Relaxed structures: Cmcm ZrSi2(010) on Fm-3m LiBr(100)

9 cells of ZrSi2(010) on 8 of LiBr(100), with [100] along [001]; the film is strained by −1.0% and −1.5% in the plane and +1.1% along its normal. The learned potential PET-MAD placed the film on the substrate, for up to three pairs of terminations. DFT then relaxed up to 6 Å on each side of the interface, with the rest of the substrate held and the rest of the film rigid, and the same atoms of each slab alone.

The strained slab of Cmcm ZrSi2(010) alone (72 Si and 36 Zr atoms), relaxed in r2SCAN+rVV10:
108
Lattice="7.6956 7.6956 0 -7.6956 7.6956 0 0 0 25.6" pbc="T T F"
Si 0.332 1.819 6.483
Si -2.231 4.382 6.483
Si 0.332 4.383 6.494
Si 2.896 4.384 6.482
Si -4.797 6.948 6.481
Si -2.232 6.949 6.491
Si 0.333 6.947 6.484
Si 2.896 6.947 6.489
Si 5.467 6.946 6.481
Si -4.798 9.512 6.489
Si -2.232 9.511 6.481
Si 0.334 9.514 6.492
Si 2.898 9.517 6.48
Si 5.467 9.517 6.49
Si -2.23 12.081 6.492
Si 0.334 12.08 6.485
Si 2.898 12.079 6.491
Si 0.333 14.643 6.493
Zr -0.949 3.101 8.744
Zr -3.514 5.666 8.741
Zr 1.616 5.666 8.743
Zr -6.08 8.231 8.741
Zr -0.949 8.231 8.742
Zr 4.181 8.231 8.739
Zr -3.514 10.796 8.74
Zr 1.616 10.797 8.743
Zr -0.949 13.362 8.744
Si 1.616 3.101 9.447
Si -0.949 5.666 9.447
Si 4.181 5.666 9.447
Si -3.514 8.231 9.447
Si 1.616 8.231 9.447
Si 6.746 8.231 9.447
Si -0.949 10.796 9.447
Si 4.181 10.796 9.447
Si 1.616 13.362 9.447
Si 0.334 4.384 11.024
Si -2.232 6.949 11.024
Si 2.899 6.949 11.024
Si -4.797 9.514 11.024
Si 0.334 9.514 11.024
Si 5.464 9.514 11.024
Si -2.232 12.079 11.024
Si 2.899 12.079 11.024
Si 0.334 14.645 11.024
Zr 0.333 1.818 11.846
Zr -2.233 4.384 11.846
Zr 2.898 4.384 11.846
Zr -4.798 6.949 11.846
Zr 0.333 6.949 11.846
Zr 5.463 6.949 11.846
Zr -2.232 9.514 11.846
Zr 2.898 9.514 11.846
Zr 0.333 12.079 11.846
Si -0.95 3.1 13.998
Si 1.617 3.1 13.998
Si -3.515 5.665 13.998
Si -0.949 5.665 13.998
Si 1.615 5.665 13.998
Si 4.182 5.665 13.998
Si -6.08 8.23 13.998
Si -3.514 8.231 13.998
Si -0.95 8.23 13.998
Si 1.616 8.231 13.998
Si 4.18 8.23 13.998
Si 6.747 8.231 13.998
Si -3.515 10.795 13.998
Si -0.949 10.796 13.998
Si 1.615 10.795 13.998
Si 4.182 10.796 13.998
Si -0.95 13.361 13.998
Si 1.617 13.361 13.998
Zr 0.33 4.383 16.121
Zr -2.235 6.949 16.121
Zr 2.895 6.948 16.121
Zr -4.8 9.514 16.121
Zr 0.33 9.514 16.121
Zr 5.461 9.514 16.121
Zr -2.235 12.079 16.121
Zr 2.896 12.079 16.121
Zr 0.33 14.644 16.121
Si 0.332 1.817 17.046
Si -2.234 4.382 17.046
Si 2.897 4.382 17.046
Si -4.799 6.947 17.046
Si 0.331 6.947 17.046
Si 5.462 6.947 17.046
Si -2.234 9.512 17.046
Si 2.897 9.512 17.046
Si 0.331 12.078 17.046
Si -0.956 3.1 18.736
Si -3.521 5.665 18.736
Si 1.609 5.665 18.736
Si -6.086 8.231 18.736
Si -0.956 8.231 18.736
Si 4.175 8.231 18.736
Si -3.521 10.796 18.736
Si 1.609 10.796 18.736
Si -0.956 13.361 18.736
Zr 1.61 3.101 19.093
Zr -0.955 5.666 19.093
Zr 4.175 5.666 19.093
Zr -3.52 8.231 19.093
Zr 1.61 8.231 19.093
Zr 6.741 8.231 19.093
Zr -0.955 10.796 19.093
Zr 4.175 10.796 19.093
Zr 1.61 13.362 19.093
